Relaxed structures: P63/mmc Ti(0001) on Pm-3m ScPd3(111)

4 cells of Ti(0001) on 1 of ScPd3(111), with [1-210] along [10-1]; the film is strained by −4.3% and −4.3% in the plane and +2.9% along its normal. The learned potential PET-MAD placed the film on the substrate, for up to three pairs of terminations. DFT then relaxed up to 6 Å on each side of the interface, with the rest of the substrate held and the rest of the film rigid, and the same atoms of each slab alone.

The interface (Pd18Sc6Ti20), relaxed in r2SCAN+rVV10:
44
Lattice="5.6084 0 0 -2.8042 4.857 0 0 0 38.4" pbc="T T F"
Pd -0.003 1.642 7.644
Pd -1.388 4.039 7.645
Pd 1.379 4.04 7.646
Sc 2.801 1.623 7.72
Pd 1.398 0.812 9.907
Pd 4.206 0.811 9.907
Sc -0.006 3.239 9.878
Pd 2.8 3.243 9.907
Sc 0 0 12.184
Pd 2.804 0 12.184
Pd -1.402 2.429 12.184
Pd 1.402 2.429 12.184
Pd 0 1.619 14.474
Sc 2.804 1.619 14.474
Pd -1.402 4.048 14.474
Pd 1.402 4.048 14.474
Sc 0.002 3.235 16.736
Pd 1.423 0.819 16.764
Pd 4.188 0.818 16.762
Pd 2.806 3.213 16.764
Sc -2.803 4.855 18.778
Pd 2.806 0.013 19.204
Pd 1.421 2.415 19.206
Pd 4.194 2.417 19.205
Ti 0.004 1.587 21.427
Ti 2.806 1.609 21.365
Ti 1.425 4.048 21.425
Ti -1.423 4.052 21.43
Ti 1.415 0.804 23.705
Ti 4.2 0.805 23.7
Ti 0 3.229 23.706
Ti 2.808 3.217 23.704
Ti 0.002 1.608 26.15
Ti 2.806 1.608 26.15
Ti -1.4 4.037 26.15
Ti 1.404 4.037 26.15
Ti 1.405 0.795 28.557
Ti 4.209 0.795 28.557
Ti 0.003 3.224 28.557
Ti 2.807 3.224 28.557
Ti -0.001 1.6 30.794
Ti 2.803 1.6 30.794
Ti -1.403 4.029 30.794
Ti 1.401 4.029 30.794

The strained slab of P63/mmc Ti(0001) alone (Ti20), relaxed in r2SCAN+rVV10:
20
Lattice="5.6084 0 0 -2.8042 4.857 0 0 0 22.4" pbc="T T F"
Ti -0.002 1.607 6.506
Ti 2.802 1.607 6.506
Ti -1.404 4.035 6.506
Ti 1.4 4.035 6.506
Ti 1.412 0.79 8.741
Ti 4.216 0.79 8.741
Ti 0.01 3.219 8.741
Ti 2.814 3.219 8.741
Ti 0.011 1.599 11.196
Ti 2.815 1.599 11.196
Ti -1.391 4.028 11.196
Ti 1.413 4.028 11.196
Ti 1.414 0.786 13.603
Ti 4.218 0.786 13.603
Ti 0.012 3.215 13.603
Ti 2.816 3.215 13.603
Ti 0.008 1.591 15.839
Ti 2.812 1.591 15.839
Ti -1.394 4.019 15.839
Ti 1.41 4.019 15.839
